Relaxed point defects in Ca5Mn2N6 (Pm)

Each is one defect in a periodic cell, named by the atoms that it adds and removes. Nearby atoms may have rearranged, and its site needn't be the most stable one. Unless it was free, the lattice is the bulk crystal's, which may come from another functional.

One interstitial He atom (Ca20HeMn8N24), relaxed in r2SCAN with the lattice free:
53
Lattice="10.5797 -4.9386 -6.5457 13.9505 -0.0035 -0.2696 -21.1569 -0.0002 13.0958" pbc="T T T"
Ca 22.09 -4.93 -6.135
Ca 15.111 -4.926 -5.998
N 16.839 -4.928 -4.032
N 9.881 -4.926 -3.898
N 14.687 -2.456 -2.793
Ca 14.618 -4.928 -2.688
Ca 7.655 -4.927 -2.559
N 7.718 -2.458 -2.645
Mn 17.608 -4.93 -2.549
Mn 10.645 -4.928 -2.414
Ca 12.462 -2.46 -1.864
N 12.29 -4.928 -1.846
N 5.294 -4.925 -1.72
Ca 5.485 -2.453 -1.73
N 9.57 -4.933 -1.087
N 2.574 -4.925 -0.948
Ca 9.224 -2.454 -0.68
Ca 2.238 -2.458 -0.542
Ca 11.511 -4.93 0.411
Ca 4.501 -4.924 0.547
N 11.534 -2.461 0.592
N 4.555 -2.459 0.727
N 8.845 -2.465 1.757
N 1.868 -2.461 1.893
Mn 3.473 -2.461 2.129
Ca 6.451 -2.455 2.184
Mn -3.499 -2.46 2.262
Ca -0.52 -2.458 2.319
N 6.268 -4.922 2.532
N -0.701 -4.927 2.655
N 4.105 -2.461 3.756
Ca 4.039 -4.928 3.867
N -2.867 -2.453 3.89
Ca -2.936 -4.926 4.002
Mn 7.025 -4.929 4.014
Mn 0.059 -4.927 4.14
N 1.705 -4.929 4.704
Ca 1.882 -2.459 4.683
N -5.271 -4.924 4.841
Ca -5.097 -2.461 4.811
N -1.018 -4.924 5.469
N -7.997 -4.925 5.611
Ca -1.35 -2.467 5.878
Ca -8.34 -2.453 6.004
He -3.322 -1.016 6.658
N 0.953 -2.46 7.142
N -6.023 -2.451 7.278
N -1.725 -2.491 8.332
N -8.711 -2.458 8.44
Mn -7.106 -2.457 8.675
Ca -4.133 -2.466 8.745
Mn -14.071 -2.463 8.821
Ca -11.094 -2.457 8.865
